Relaxed surfaces of PtCo2CuTe6 (P-31m)

Miller indices refer to the conventional cell with roughly a = 6.9 Å, c = 5.4 Å. A slab's termination, or an adsorbate's site, needn't be the most stable one. Unless it was free, the lattice is the bulk crystal's, which may come from another functional.

A (0001) slab with C added as an adsorbate (1 C, 8 Co, 4 Cu, 4 Pt and 24 Te atoms), relaxed in RPBE with the first 27 atoms held:
41
Lattice="6.9488 0 0 0 12.0356 0 0 0 25.3402" pbc="T T F"
Cu 0.006 0 6.174
Te 4.584 0 7.312
Te 1.183 2.057 7.301
Te 4.666 3.944 7.32
Te 1.057 6.018 7.315
Te 4.666 8.091 7.32
Te 1.183 9.979 7.301
Co 3.494 2.014 8.612
Co 6.922 4.019 8.614
Pt 3.458 6.018 8.647
Co 6.922 8.016 8.614
Co 3.494 10.021 8.612
Pt 0.004 0 8.829
Te 2.231 3.871 9.902
Te 5.932 6.018 9.891
Te 2.231 8.165 9.902
Te 2.516 0 9.963
Te 5.696 2.167 9.95
Te 5.696 9.869 9.95
Cu 3.315 6.018 11.347
Cu 0.16 0 11.493
Te 4.491 0 12.95
Te 1.243 2.147 12.939
Te 4.727 3.851 12.89
Te 0.958 6.018 12.877
Te 4.727 8.185 12.89
Te 1.243 9.889 12.939
Pt 3.49 5.995 14.02
Co 6.848 3.99 14.226
Co 6.94 7.998 14.211
Co 3.533 10.028 14.229
Pt 0.079 11.922 14.281
Co 4.029 2.078 14.588
C 5.659 2.837 14.92
Te 2.31 8.064 15.528
Te 5.772 9.856 15.531
Te 2.53 12.021 15.548
Te 2.366 3.957 15.644
Te 5.862 6.039 15.55
Te 5.842 1.228 16.319
Cu 3.479 6.029 16.696

A (0001) slab with C added as an adsorbate (1 C, 8 Co, 4 Cu, 4 Pt and 24 Te atoms), relaxed in RPBE with the first 27 atoms held:
41
Lattice="6.9488 0 0 0 12.0356 0 0 0 25.3402" pbc="T T F"
Cu 0.006 0 6.174
Te 4.584 0 7.312
Te 1.183 2.057 7.301
Te 4.666 3.944 7.32
Te 1.057 6.018 7.315
Te 4.666 8.091 7.32
Te 1.183 9.979 7.301
Co 3.494 2.014 8.612
Co 6.922 4.019 8.614
Pt 3.458 6.018 8.647
Co 6.922 8.016 8.614
Co 3.494 10.021 8.612
Pt 0.004 0 8.829
Te 2.231 3.871 9.902
Te 5.932 6.018 9.891
Te 2.231 8.165 9.902
Te 2.516 0 9.963
Te 5.696 2.167 9.95
Te 5.696 9.869 9.95
Cu 3.315 6.018 11.347
Cu 0.16 0 11.493
Te 4.491 0 12.95
Te 1.243 2.147 12.939
Te 4.727 3.851 12.89
Te 0.958 6.018 12.877
Te 4.727 8.185 12.89
Te 1.243 9.889 12.939
Pt 3.548 6.024 14.055
Co 0.028 8.051 14.125
Co 3.529 1.98 14.219
Co 3.486 10.031 14.194
Pt 0.036 11.996 14.173
Co 6.874 3.98 14.255
Cu 5.673 6.118 15.36
Te 2.304 8.016 15.413
Te 5.785 1.987 15.514
Te 5.771 9.883 15.497
Te 2.429 12.008 15.525
C 0.987 4.34 15.661
Te 3.075 3.94 15.799
Te 0.299 5.529 17.23

A (0001) slab (8 Co, 4 Cu, 4 Pt and 24 Te atoms), relaxed in RPBE with the first 27 atoms held:
40
Lattice="6.9488 0 0 0 12.0356 0 0 0 25.3402" pbc="T T F"
Cu 0.006 0 6.174
Te 4.584 0 7.312
Te 1.183 2.057 7.301
Te 4.666 3.944 7.32
Te 1.057 6.018 7.315
Te 4.666 8.091 7.32
Te 1.183 9.979 7.301
Co 3.494 2.014 8.612
Co 6.922 4.019 8.614
Pt 3.458 6.018 8.647
Co 6.922 8.016 8.614
Co 3.494 10.021 8.612
Pt 0.004 0 8.829
Te 2.231 3.871 9.902
Te 5.932 6.018 9.891
Te 2.231 8.165 9.902
Te 2.516 0 9.963
Te 5.696 2.167 9.95
Te 5.696 9.869 9.95
Cu 3.315 6.018 11.347
Cu 0.16 0 11.493
Te 4.491 0 12.95
Te 1.243 2.147 12.939
Te 4.727 3.851 12.89
Te 0.958 6.018 12.877
Te 4.727 8.185 12.89
Te 1.243 9.889 12.939
Pt 3.471 6.018 14.014
Pt 0.022 0.001 14.192
Co 3.505 1.999 14.226
Co 6.93 4.005 14.229
Co 6.929 8.031 14.228
Co 3.505 10.036 14.226
Te 2.423 -0.001 15.528
Te 5.763 2.07 15.52
Te 2.296 3.96 15.538
Te 5.852 6.015 15.531
Te 2.294 8.076 15.538
Te 5.764 9.966 15.518
Cu 3.479 6.018 16.661

A (0001) slab with CH3 added as an adsorbate (1 C, 8 Co, 4 Cu, 3 H, 4 Pt and 24 Te atoms), relaxed in RPBE with the first 27 atoms held:
44
Lattice="6.9488 0 0 0 12.0356 0 0 0 25.3402" pbc="T T F"
Cu 0.006 0 6.174
Te 4.584 0 7.312
Te 1.183 2.057 7.301
Te 4.666 3.944 7.32
Te 1.057 6.018 7.315
Te 4.666 8.091 7.32
Te 1.183 9.979 7.301
Co 3.494 2.014 8.612
Co 6.922 4.019 8.614
Pt 3.458 6.018 8.647
Co 6.922 8.016 8.614
Co 3.494 10.021 8.612
Pt 0.004 0 8.829
Te 2.231 3.871 9.902
Te 5.932 6.018 9.891
Te 2.231 8.165 9.902
Te 2.516 0 9.963
Te 5.696 2.167 9.95
Te 5.696 9.869 9.95
Cu 3.315 6.018 11.347
Cu 0.16 0 11.493
Te 4.491 0 12.95
Te 1.243 2.147 12.939
Te 4.727 3.851 12.89
Te 0.958 6.018 12.877
Te 4.727 8.185 12.89
Te 1.243 9.889 12.939
Pt 3.472 6.018 14.101
Pt 0.013 0 14.193
Co 3.496 1.998 14.217
Co 6.934 4.004 14.216
Co 6.934 8.031 14.216
Co 3.497 10.038 14.217
Te 2.419 0 15.52
Te 5.756 2.076 15.511
Te 2.281 3.942 15.493
Te 5.864 6.017 15.478
Te 2.28 8.095 15.491
Te 5.756 9.959 15.511
Cu 3.473 6.023 16.818
C 3.491 6.047 18.771
H 4.003 5.145 19.133
H 2.456 6.066 19.137
H 4.026 6.945 19.11

A (0001) slab with CH3 added as an adsorbate (1 C, 8 Co, 4 Cu, 3 H, 4 Pt and 24 Te atoms), relaxed in RPBE with the first 27 atoms held:
44
Lattice="6.9488 0 0 0 12.0356 0 0 0 25.3402" pbc="T T F"
Cu 0.006 0 6.174
Te 4.584 0 7.312
Te 1.183 2.057 7.301
Te 4.666 3.944 7.32
Te 1.057 6.018 7.315
Te 4.666 8.091 7.32
Te 1.183 9.979 7.301
Co 3.494 2.014 8.612
Co 6.922 4.019 8.614
Pt 3.458 6.018 8.647
Co 6.922 8.016 8.614
Co 3.494 10.021 8.612
Pt 0.004 0 8.829
Te 2.231 3.871 9.902
Te 5.932 6.018 9.891
Te 2.231 8.165 9.902
Te 2.516 0 9.963
Te 5.696 2.167 9.95
Te 5.696 9.869 9.95
Cu 3.315 6.018 11.347
Cu 0.16 0 11.493
Te 4.491 0 12.95
Te 1.243 2.147 12.939
Te 4.727 3.851 12.89
Te 0.958 6.018 12.877
Te 4.727 8.185 12.89
Te 1.243 9.889 12.939
Pt 3.508 6.065 13.927
Co 6.899 8.02 14.209
Co 3.512 9.989 14.195
Pt 6.948 12.006 14.195
Co 3.445 1.952 14.284
Co 6.913 3.948 14.299
Te 5.693 2.024 15.514
Te 5.783 5.98 15.524
Te 2.278 7.996 15.514
Te 5.75 9.93 15.532
Te 2.415 11.939 15.502
Te 2.105 3.642 15.905
Cu 3.338 5.792 16.52
H 1.009 1.763 17.662
C 1.592 2.672 17.825
H 2.542 2.442 18.318
H 1.018 3.406 18.4
